Relaxed structures from a DFT study of an O vacancy near the interface of orthorhombic Hf0.5Zr0.5O2(100) on amorphous SiO2

They can include metastable forms and reference structures, such as a clean host or a free molecule. Learned potentials proposed many of the starting structures, and made any amorphous part.

A reaction's end (H2Hf25O173Si37Zr25), relaxed in r2SCAN:
262
Lattice="11.3069 0 0 0.0483 11.343 0 0 0 25.8547" pbc="T T T"
O 11.19 10.26 0.019
O 6.739 1.051 0.117
O 2.869 6.003 0.114
O 4.937 7.656 0.232
O 9.306 1.854 0.252
O 0.353 6.77 0.28
O 7.26 8.838 0.269
O 4.882 4.112 0.387
O 2.444 10.921 0.37
Zr 9.111 4.1 0.932
Zr 2.414 1.832 0.955
Hf 1.095 4.972 0.951
Hf 3.547 9.3 1.072
Zr 11.288 8.589 1.172
Hf 5.91 2.763 1.334
Zr 4.628 5.835 1.279
Zr 6.827 10.7 1.272
Hf 10.459 0.596 1.43
Hf 8.226 7.377 1.389
O 8.793 10.724 1.733
O 4.25 1.582 1.773
O 10.913 3.672 1.82
O 6.584 6.181 1.843
O 1.853 8.428 1.873
O 7.677 3.307 2.41
O 2.017 3.39 2.449
O 5.319 10.072 2.41
O 0.925 1.073 2.463
O 9.906 7.911 2.543
O 3.176 5.566 2.633
O 8.886 5.592 2.579
O 6.479 1.016 2.727
O 4.15 7.9 2.663
O 11.03 10.218 2.68
O 0.682 6.112 2.924
O 5.274 4.015 2.994
O 7.482 8.64 2.975
O 3.002 10.708 3.026
O 9.773 1.608 3.1
Zr 4.592 0.499 3.622
Zr 0.249 2.838 3.62
Zr 7.045 5.101 3.643
Zr 2.411 7.315 3.623
Zr 9.258 9.678 3.72
Hf 7.938 1.8 4.017
Hf 3.417 4.064 4.014
Hf 10.291 6.285 4.015
Hf 5.644 8.575 3.965
Hf 1.244 10.868 3.985
O 3.474 1.971 4.455
O 10.32 4.222 4.519
O 5.807 6.511 4.466
O 1.232 8.778 4.498
O 8.071 11.085 4.512
O 0.489 1.268 5.044
O 5.048 10.323 5.033
O 7.282 3.541 5.057
O 2.741 5.796 5.117
O 9.56 8.073 5.053
O 1.664 3.541 5.247
O 8.458 5.811 5.227
O 6.158 1.284 5.324
O 3.931 8.066 5.269
O 10.703 10.368 5.276
O 4.668 4.235 5.719
O 0.173 6.503 5.721
O 6.948 8.793 5.68
O 2.454 11.066 5.725
O 9.15 1.995 5.763
Zr 2.286 1.786 6.299
Zr 9.089 4.066 6.31
Zr 4.558 6.328 6.293
Zr 0.057 8.615 6.284
Zr 6.832 10.878 6.293
Hf 10.352 0.614 6.624
Hf 8.107 7.407 6.6
Hf 3.628 9.659 6.623
Hf 5.841 2.863 6.67
Hf 1.344 5.118 6.673
O 6.415 6.208 7.118
O 1.907 8.53 7.137
O 4.114 1.726 7.188
O 10.926 3.96 7.189
O 8.67 10.807 7.154
O 0.81 1.119 7.637
O 9.874 7.936 7.65
O 7.603 3.42 7.736
O 3.124 5.641 7.705
O 5.38 10.22 7.663
O 11.024 10.207 7.847
O 8.767 5.669 7.869
O 4.255 7.961 7.877
O 6.499 1.153 7.969
O 1.963 3.384 7.972
O 7.49 8.538 8.333
O 9.743 1.737 8.438
O 5.216 3.933 8.442
O 0.727 6.25 8.364
O 3.033 10.797 8.391
Zr 6.923 5.208 8.941
Zr 2.482 7.413 8.906
Zr 9.185 9.732 8.896
Zr 4.717 0.635 8.978
Zr 0.156 2.866 8.984
Hf 10.188 6.408 9.21
Hf 1.194 10.829 9.182
Hf 5.676 8.688 9.296
Hf 7.901 1.91 9.36
Hf 3.401 4.028 9.376
O 5.662 6.588 9.699
O 1.188 8.768 9.671
O 10.312 4.337 9.889
O 8.172 11.247 9.892
O 3.475 1.954 9.992
O 0.569 1.204 10.187
O 9.59 8.144 10.246
O 2.691 5.804 10.287
O 5.129 10.448 10.259
O 8.397 5.962 10.434
O 10.669 10.386 10.386
O 7.29 3.697 10.459
O 6.142 1.46 10.634
O 3.861 8.192 10.568
O 1.571 3.526 10.701
O 6.979 8.92 10.944
O 4.633 4.283 11.075
O 11.284 6.519 11.073
O 9.137 2.175 11.16
O 2.25 10.851 11.166
Zr 4.416 6.394 11.478
Zr 0.115 8.658 11.467
Zr 2.157 1.573 11.579
Zr 9.045 4.259 11.55
Hf 10.054 0.433 11.719
Zr 6.726 10.947 11.659
Hf 1.175 5.221 11.948
Hf 8.217 7.563 11.852
Hf 5.905 3.057 12.135
O 6.355 6.377 12.181
O 1.804 8.236 12.328
Hf 3.333 9.504 12.341
O 8.492 10.973 12.488
O 0.294 1.472 12.736
O 10.802 3.914 12.731
O 2.949 5.833 12.874
O 9.87 8.2 12.903
O 3.511 1.066 12.993
O 8.767 5.829 13.018
O 11.01 10.332 12.963
O 5.147 10.405 13.101
O 6.13 1.27 13.155
O 4.588 7.751 13.219
O 7.448 3.829 13.28
O 1.883 3.307 13.371
O 7.268 8.302 13.542
O 4.566 3.494 13.613
Si 6.085 7.251 13.591
Si 0.276 2.812 13.665
Si 4.821 0.525 13.8
H 8.956 1.984 13.886
O 0.763 5.867 13.862
H 8.868 1.251 13.982
Si 10.313 9.308 14.023
Si 7.807 5.188 14.182
O 2.664 9.902 14.192
Si 3.196 3.575 14.425
Si 2.246 6.175 14.384
O 6.478 6.049 14.651
O 0.255 8.749 14.868
O 9.159 9.7 15.088
O 2.915 4.952 15.225
Si 1.823 8.998 15.222
O 2.485 7.506 15.251
O 4.806 0.681 15.43
O 2.95 2.401 15.512
O 8.707 5.042 15.52
O 0.346 0.433 15.906
Si 11.21 1.996 15.888
O 9.635 1.982 16.316
Si 4.183 1.858 16.394
O 9.446 7.468 16.445
O 5.184 3.141 16.576
Si 9.155 9.063 16.594
Si 9.421 5.88 16.73
O 1.711 9.69 16.71
O 0.699 2.898 16.983
O 10.878 5.223 17.001
Si 0.472 10.665 17.113
O 10.377 9.84 17.348
O 7.605 3.101 17.44
O 7.721 9.259 17.37
Si 8.93 2.272 17.749
Si 6.128 3.581 17.819
O 3.714 1.44 17.896
Si 11.264 3.963 17.962
O 8.695 5.621 18.137
O 6.157 5.165 18.197
O 0.647 0.19 18.473
O 8.541 0.909 18.514
O 9.982 3.174 18.594
Si 7.077 9 18.863
Si 7.39 5.876 19.023
O 5.63 2.728 19.1
O 0.882 4.415 19.185
O 7.359 7.464 19.244
O 5.473 9.105 19.197
Si 4.288 1.864 19.372
O 1.416 6.955 19.653
O 7.801 10.08 19.826
Si 8.573 0.123 19.928
O 0.722 9.447 19.892
Si 0.362 11.004 19.972
O 4.686 0.517 20.141
Si 1.275 5.482 20.311
O 3.351 2.692 20.421
O 10.126 11.153 20.351
O 7.526 5.173 20.465
Si 1.604 8.294 20.545
O 3.148 8.777 20.533
Si 4.758 8.832 20.649
O 2.707 5.137 20.944
O 1.132 0.451 21.102
O 7.975 1.071 21.077
O 5.149 4.385 21.232
O 5.278 7.468 21.355
Si 3.633 3.939 21.457
O 0.232 5.559 21.56
Si 4.746 0.184 21.729
Si 6.645 4.678 21.725
O 5.186 9.97 21.727
O 0.967 8.018 22.019
O 7.313 3.331 22.288
O 3.339 0.403 22.439
Si 7.3 1.729 22.363
O 5.804 1.135 22.492
Si 1.762 0.656 22.564
Si 0.442 6.654 22.756
O 6.539 5.803 22.885
Si 5.5 7.048 22.909
O 1.455 2.14 23.14
O 3.422 3.699 23.053
O 4.107 6.711 23.638
O 10.4 6.729 23.642
O 8.127 1.391 23.725
O 1.244 10.934 23.66
O 1.63 6.278 23.771
O 6.192 8.249 23.766
Si 2.547 2.863 24.141
Si 2.826 6.966 24.636
O 3.339 1.744 24.98
Si 7.937 1.884 25.236
Si 10.197 6.424 25.243
O 2.661 8.489 25.156
Si 5.878 8.686 25.269
Si 1.141 11.097 25.251
O 1.879 3.585 25.489
O 10.693 4.782 25.515
O 7.446 3.386 25.607
O 5.204 10.111 25.646
O 0.593 1.221 25.779
O 8.645 5.88 25.804
O 9.684 7.968 25.834

A reaction's end (H2Hf25O173Si37Zr25), relaxed in r2SCAN:
262
Lattice="11.3069 0 0 0.0483 11.343 0 0 0 25.8547" pbc="T T T"
O 11.177 10.272 0.033
O 6.739 1.048 0.108
O 9.31 1.855 0.237
O 2.873 5.993 0.189
O 4.936 7.639 0.228
O 7.259 8.838 0.238
O 0.332 6.77 0.311
O 4.904 4.127 0.367
O 2.445 10.905 0.376
Zr 9.1 4.107 0.918
Hf 1.082 4.958 0.929
Zr 2.417 1.842 0.959
Hf 3.549 9.271 1.033
Zr 11.281 8.603 1.182
Hf 5.919 2.77 1.317
Zr 4.645 5.821 1.31
Zr 6.823 10.693 1.259
Hf 10.455 0.616 1.433
Hf 8.227 7.399 1.384
O 8.789 10.744 1.729
O 4.253 1.612 1.769
O 10.902 3.677 1.809
O 6.594 6.21 1.842
O 1.848 8.451 1.868
O 7.675 3.329 2.393
O 2.017 3.427 2.426
O 5.299 10.101 2.389
O 0.924 1.104 2.465
O 9.896 7.938 2.547
O 8.89 5.614 2.567
O 6.484 1.032 2.717
O 3.204 5.603 2.682
O 4.143 7.935 2.654
O 11.027 10.244 2.684
O 0.688 6.133 2.927
O 7.469 8.692 2.947
O 5.276 4.05 2.968
O 2.995 10.757 3.049
O 9.769 1.63 3.098
Zr 4.588 0.532 3.613
Zr 0.248 2.873 3.615
Zr 7.047 5.136 3.638
Zr 2.406 7.346 3.619
Zr 9.251 9.717 3.717
Hf 7.935 1.83 4.009
Hf 3.421 4.097 4.025
Hf 10.292 6.317 4.006
Hf 5.634 8.615 3.953
Hf 1.241 10.906 3.989
O 5.807 6.554 4.45
O 3.479 2.008 4.456
O 10.312 4.256 4.5
O 1.226 8.816 4.494
O 8.071 11.121 4.515
O 0.486 1.313 5.043
O 7.28 3.576 5.04
O 9.554 8.115 5.048
O 5.044 10.364 5.026
O 2.733 5.842 5.132
O 1.665 3.584 5.23
O 8.452 5.855 5.211
O 6.158 1.322 5.321
O 3.928 8.113 5.262
O 10.695 10.41 5.28
O 4.676 4.285 5.705
O 0.163 6.547 5.713
O 6.945 8.842 5.663
O 2.442 11.113 5.736
O 9.146 2.038 5.754
Zr 2.28 1.835 6.297
Zr 9.089 4.111 6.295
Zr 4.55 6.38 6.285
Zr 0.056 8.662 6.276
Zr 6.83 10.92 6.291
Hf 10.35 0.665 6.623
Hf 8.106 7.46 6.585
Hf 3.629 9.714 6.617
Hf 5.842 2.905 6.66
Hf 1.349 5.171 6.665
O 6.406 6.273 7.098
O 1.909 8.583 7.124
O 4.108 1.779 7.193
O 10.935 4.002 7.15
O 8.662 10.874 7.168
O 0.806 1.176 7.639
O 9.868 8.002 7.643
O 7.602 3.473 7.708
O 3.13 5.697 7.705
O 5.373 10.28 7.656
O 8.754 5.736 7.837
O 4.257 8.026 7.875
O 11.022 10.264 7.853
O 6.498 1.201 7.973
O 1.97 3.436 7.953
O 0.73 6.315 8.341
O 7.49 8.611 8.323
O 9.745 1.79 8.428
O 5.213 3.984 8.417
O 3.029 10.854 8.402
Zr 6.912 5.271 8.91
Zr 2.482 7.495 8.892
Zr 9.19 9.797 8.902
Zr 4.708 0.697 8.98
Zr 0.146 2.942 8.966
Hf 10.183 6.486 9.176
Hf 1.187 10.901 9.189
Hf 7.904 1.974 9.344
Hf 5.682 8.757 9.296
Hf 3.4 4.091 9.366
O 5.673 6.664 9.686
O 1.187 8.84 9.658
O 10.254 4.416 9.766
O 8.221 11.318 9.957
O 3.481 1.998 10.06
O 0.577 1.29 10.192
O 9.582 8.222 10.249
O 5.149 10.519 10.246
O 2.717 5.893 10.262
O 7.267 3.76 10.391
O 8.385 6.046 10.41
O 10.672 10.46 10.401
O 6.154 1.517 10.618
O 1.608 3.619 10.645
O 3.871 8.278 10.574
O 4.651 4.369 11.042
O 11.302 6.632 10.993
O 7 8.991 10.958
O 9.108 2.258 11.143
O 2.178 10.891 11.192
Zr 9.009 4.345 11.479
Zr 4.442 6.479 11.464
Zr 0.114 8.743 11.457
Zr 2.101 1.635 11.596
Hf 9.974 0.493 11.731
Zr 6.72 11.011 11.674
Hf 1.225 5.358 11.833
Hf 8.228 7.62 11.866
Hf 5.873 3.092 12.083
O 6.377 6.446 12.17
O 10.89 4.112 12.329
O 1.801 8.26 12.32
Hf 3.296 9.567 12.386
O 8.438 11.158 12.611
O 0.08 1.646 12.742
O 3.01 5.833 12.853
O 9.894 8.24 12.912
O 3.397 0.963 13.03
O 8.767 5.848 13.027
O 10.981 10.391 13.01
O 6.036 1.309 13.115
O 5.151 10.413 13.088
O 7.41 3.855 13.215
O 4.6 7.797 13.216
O 1.805 3.299 13.355
Si 0.126 3.094 13.489
O 4.466 3.419 13.531
Si 6.095 7.298 13.594
O 7.286 8.342 13.565
Si 4.773 0.523 13.788
O 0.79 5.854 13.793
Si 10.368 9.309 14.07
Si 7.779 5.181 14.155
Si 2.276 6.11 14.34
O 2.698 9.857 14.286
Si 3.132 3.502 14.4
H 10.625 3.506 14.627
O 6.47 6.068 14.632
H 0.623 1.869 14.87
O 0.322 8.701 14.865
O 2.879 4.874 15.202
O 2.558 7.408 15.224
O 9.248 9.597 15.207
Si 1.885 8.881 15.271
O 4.804 0.651 15.417
O 2.933 2.349 15.515
O 8.629 4.916 15.508
O 0.402 11.334 16.131
Si 0.048 1.56 16.161
O 9.736 1.719 16.326
Si 4.178 1.815 16.383
O 9.5 7.252 16.393
O 5.171 3.103 16.561
Si 9.436 5.671 16.708
Si 9.213 8.833 16.65
O 10.851 4.894 16.928
O 1.792 9.335 16.853
O 0.737 2.567 17.231
O 7.615 2.916 17.306
Si 0.538 10.248 17.321
O 7.772 9.041 17.407
O 10.437 9.448 17.541
Si 8.907 2.061 17.691
Si 6.179 3.464 17.774
O 3.736 1.37 17.884
Si 11.214 3.729 18.017
O 6.253 5.036 18.18
O 8.775 5.49 18.165
O 8.455 0.724 18.471
O 9.9 2.963 18.607
O 0.797 11.203 18.606
Si 7.107 8.838 18.895
Si 7.461 5.734 19.047
O 5.691 2.616 19.066
O 0.744 4.303 19.249
O 5.496 8.956 19.185
O 7.395 7.312 19.316
Si 4.331 1.781 19.354
O 1.313 6.851 19.691
Si 8.516 0.015 19.927
O 7.798 9.94 19.861
O 4.716 0.438 20.137
Si 0.318 10.864 20.112
O 0.57 9.291 20.203
Si 1.201 5.372 20.344
O 3.39 2.616 20.392
O 3.121 8.675 20.409
O 10.078 11.13 20.36
O 7.574 5.021 20.486
Si 1.604 8.154 20.612
Si 4.726 8.716 20.612
O 2.663 5.035 20.912
O 7.907 0.992 21.047
O 1.068 0.416 21.164
O 5.136 4.366 21.164
Si 3.638 3.874 21.421
O 5.212 7.363 21.359
O 0.217 5.437 21.64
Si 4.727 0.082 21.722
Si 6.624 4.592 21.72
O 5.11 9.856 21.702
O 1.187 7.815 22.14
O 7.21 3.223 22.313
O 3.321 0.35 22.415
Si 7.266 1.623 22.369
O 5.8 0.97 22.534
Si 1.756 0.628 22.593
Si 0.492 6.513 22.835
O 6.518 5.726 22.872
Si 5.472 6.966 22.913
O 3.462 3.639 23.023
O 1.469 2.12 23.15
O 8.135 1.332 23.718
O 4.088 6.625 23.66
O 10.429 6.725 23.659
O 1.244 10.908 23.688
O 6.17 8.179 23.75
O 1.624 6.084 23.896
Si 2.573 2.844 24.135
Si 2.822 6.892 24.669
O 3.353 1.727 24.985
O 2.646 8.431 25.139
Si 7.943 1.869 25.219
Si 5.874 8.66 25.247
Si 10.192 6.433 25.255
Si 1.137 11.095 25.273
O 1.899 3.577 25.475
O 10.684 4.781 25.504
O 7.455 3.377 25.577
O 5.195 10.086 25.61
O 0.601 1.226 25.784
O 8.64 5.893 25.801
O 9.683 7.982 25.831

A reaction's end (H2Hf25O173Si37Zr25), relaxed in r2SCAN:
262
Lattice="11.3069 0 0 0.0483 11.343 0 0 0 25.8547" pbc="T T T"
O 11.188 10.262 0.027
O 6.737 1.051 0.121
O 2.865 5.997 0.12
O 9.307 1.851 0.244
O 4.931 7.656 0.228
O 0.348 6.769 0.276
O 7.258 8.837 0.257
O 4.886 4.114 0.379
O 2.447 10.918 0.37
Zr 2.417 1.837 0.949
Zr 9.108 4.1 0.926
Hf 1.091 4.969 0.94
Hf 3.547 9.292 1.056
Zr 11.288 8.588 1.17
Hf 5.915 2.766 1.329
Zr 4.632 5.832 1.276
Zr 6.829 10.697 1.269
Hf 10.461 0.602 1.43
Hf 8.227 7.384 1.383
O 8.794 10.731 1.733
O 4.253 1.593 1.768
O 10.911 3.676 1.816
O 6.585 6.192 1.838
O 1.854 8.436 1.869
O 7.68 3.316 2.404
O 2.022 3.406 2.438
O 5.316 10.085 2.406
O 0.929 1.086 2.461
O 9.904 7.922 2.54
O 3.187 5.583 2.639
O 8.887 5.603 2.576
O 6.483 1.024 2.727
O 4.151 7.92 2.665
O 11.034 10.228 2.683
O 0.686 6.127 2.921
O 5.279 4.031 2.984
O 7.481 8.661 2.965
O 3.004 10.727 3.033
O 9.777 1.618 3.098
Zr 4.594 0.512 3.618
Zr 0.255 2.853 3.615
Zr 7.049 5.118 3.639
Zr 2.413 7.33 3.621
Zr 9.261 9.694 3.718
Hf 7.943 1.814 4.014
Hf 3.426 4.083 4.013
Hf 10.296 6.301 4.011
Hf 5.646 8.595 3.965
Hf 1.249 10.885 3.987
O 3.486 1.992 4.454
O 10.325 4.241 4.51
O 5.817 6.533 4.462
O 1.241 8.797 4.5
O 8.08 11.102 4.515
O 0.497 1.288 5.042
O 5.057 10.345 5.037
O 7.291 3.56 5.051
O 2.75 5.818 5.116
O 9.567 8.094 5.052
O 1.672 3.564 5.235
O 8.464 5.834 5.226
O 6.172 1.304 5.328
O 3.943 8.089 5.278
O 10.711 10.386 5.281
O 4.681 4.259 5.712
O 0.18 6.527 5.714
O 6.956 8.818 5.68
O 2.464 11.089 5.73
O 9.159 2.017 5.758
Zr 2.299 1.811 6.295
Zr 9.099 4.089 6.301
Zr 4.574 6.352 6.291
Zr 0.067 8.638 6.285
Zr 6.843 10.901 6.298
Hf 10.361 0.636 6.622
Hf 8.119 7.437 6.599
Hf 3.644 9.688 6.63
Hf 5.856 2.885 6.666
Hf 1.361 5.146 6.662
O 6.429 6.241 7.118
O 1.92 8.56 7.138
O 4.122 1.762 7.196
O 10.939 3.987 7.171
O 8.679 10.836 7.16
O 0.82 1.147 7.635
O 7.62 3.451 7.728
O 3.14 5.672 7.695
O 9.884 7.97 7.651
O 5.394 10.252 7.675
O 1.976 3.414 7.95
O 8.783 5.704 7.867
O 4.271 7.997 7.893
O 11.034 10.238 7.861
O 6.502 1.19 7.978
O 7.505 8.57 8.341
O 9.752 1.765 8.428
O 5.241 3.973 8.43
O 0.745 6.291 8.352
O 3.044 10.828 8.402
Zr 6.951 5.24 8.937
Zr 2.493 7.452 8.898
Zr 9.194 9.772 8.915
Zr 4.721 0.668 8.999
Zr 0.16 2.897 8.959
Hf 10.207 6.453 9.203
Hf 1.203 10.873 9.189
Hf 3.433 4.042 9.347
Hf 5.698 8.737 9.31
Hf 7.913 1.942 9.361
O 5.694 6.633 9.705
O 1.213 8.811 9.683
O 10.342 4.391 9.854
O 8.166 11.273 9.894
O 3.486 1.99 10.002
O 0.574 1.25 10.189
O 2.717 5.827 10.261
O 9.62 8.182 10.257
O 5.14 10.486 10.284
O 7.304 3.734 10.44
O 8.428 6.001 10.439
O 10.681 10.436 10.409
O 6.167 1.497 10.649
O 1.594 3.565 10.638
O 3.879 8.226 10.585
O 7.025 8.971 10.964
O 9.165 2.228 11.138
O 4.649 4.324 11.063
O 0.031 6.568 11.06
O 2.232 10.896 11.19
Zr 9.08 4.294 11.542
Zr 4.463 6.428 11.457
Zr 0.139 8.721 11.477
Zr 2.124 1.636 11.624
Hf 10.125 0.523 11.747
Zr 6.773 11.002 11.69
Hf 1.212 5.204 11.819
Hf 8.249 7.593 11.866
Hf 5.929 3.091 12.127
O 6.393 6.402 12.18
Hf 3.346 9.572 12.335
O 1.817 8.308 12.369
O 8.518 11.185 12.545
O 10.866 4.008 12.595
O 0.288 1.634 12.725
O 2.906 5.905 12.814
O 9.901 8.253 12.913
O 3.503 1.092 13
O 8.803 5.859 13.046
O 11.02 10.394 13
O 5.166 10.437 13.111
O 6.112 1.319 13.165
O 4.607 7.735 13.239
O 1.911 3.373 13.331
O 7.489 3.843 13.259
O 4.584 3.554 13.597
Si 6.116 7.262 13.6
O 7.288 8.326 13.552
Si 4.815 0.557 13.806
Si 0.25 2.982 13.795
O 0.782 6.057 13.878
Si 10.352 9.347 14.056
Si 7.834 5.186 14.186
O 2.704 9.972 14.21
Si 2.365 6.278 14.342
Si 3.205 3.615 14.393
H 0.313 5.322 14.405
O 6.509 6.053 14.652
H 0.145 4.152 14.808
O 0.309 8.771 14.871
O 9.193 9.659 15.139
O 2.931 5.017 15.172
O 2.569 7.575 15.237
Si 1.871 9.058 15.234
O 4.782 0.72 15.434
O 2.937 2.466 15.498
O 8.71 4.993 15.534
Si 11.126 1.825 15.816
O 0.27 0.263 15.922
O 9.54 1.835 16.261
Si 4.149 1.893 16.391
O 9.46 7.389 16.447
O 5.141 3.178 16.594
Si 9.174 8.984 16.627
Si 9.418 5.809 16.765
O 1.754 9.651 16.759
O 0.606 2.741 16.947
O 10.87 5.139 17.026
Si 0.467 10.568 17.164
O 7.565 3.042 17.412
O 7.737 9.177 17.398
O 10.402 9.701 17.422
Si 8.871 2.169 17.697
Si 6.114 3.559 17.831
O 3.677 1.45 17.885
Si 11.229 3.824 17.935
O 6.164 5.136 18.234
O 8.697 5.562 18.173
O 0.633 0.132 18.498
O 8.47 0.825 18.496
O 9.923 3.065 18.55
Si 7.072 8.935 18.883
O 5.616 2.693 19.104
Si 7.399 5.828 19.068
O 0.826 4.283 19.184
O 5.458 9.012 19.174
O 7.386 7.414 19.3
Si 4.268 1.837 19.364
O 1.292 6.865 19.614
Si 8.533 0.075 19.926
O 0.706 9.396 19.912
O 7.742 10.04 19.857
Si 0.328 10.948 19.99
O 4.66 0.476 20.115
Si 1.207 5.388 20.283
O 10.084 11.082 20.337
O 3.337 2.657 20.423
O 3.121 8.617 20.45
O 7.528 5.115 20.506
Si 1.562 8.194 20.505
Si 4.72 8.738 20.613
O 2.666 5.101 20.894
O 1.073 0.418 21.12
O 7.974 1.054 21.07
O 5.115 4.389 21.216
Si 3.604 3.924 21.436
O 5.277 7.406 21.352
O 0.208 5.465 21.573
Si 4.707 0.122 21.7
Si 6.609 4.636 21.744
O 5.085 9.896 21.691
O 0.964 7.929 21.995
O 7.225 3.27 22.314
O 3.311 0.391 22.414
Si 7.271 1.668 22.363
O 5.801 1.015 22.482
Si 1.736 0.638 22.563
Si 0.431 6.581 22.749
O 6.511 5.757 22.911
Si 5.488 7.015 22.913
O 3.393 3.695 23.035
O 1.435 2.123 23.138
O 4.088 6.699 23.638
O 10.39 6.701 23.633
O 8.113 1.356 23.725
O 1.238 10.916 23.668
O 1.615 6.232 23.781
O 6.183 8.225 23.757
Si 2.53 2.854 24.128
Si 2.808 6.948 24.633
O 3.331 1.742 24.968
Si 7.936 1.876 25.23
Si 10.192 6.421 25.238
O 2.644 8.473 25.15
Si 5.876 8.68 25.258
Si 1.14 11.094 25.256
O 1.871 3.581 25.479
O 10.688 4.778 25.511
O 7.448 3.381 25.598
O 5.202 10.105 25.634
O 0.595 1.22 25.779
O 8.642 5.881 25.803
O 9.684 7.968 25.826
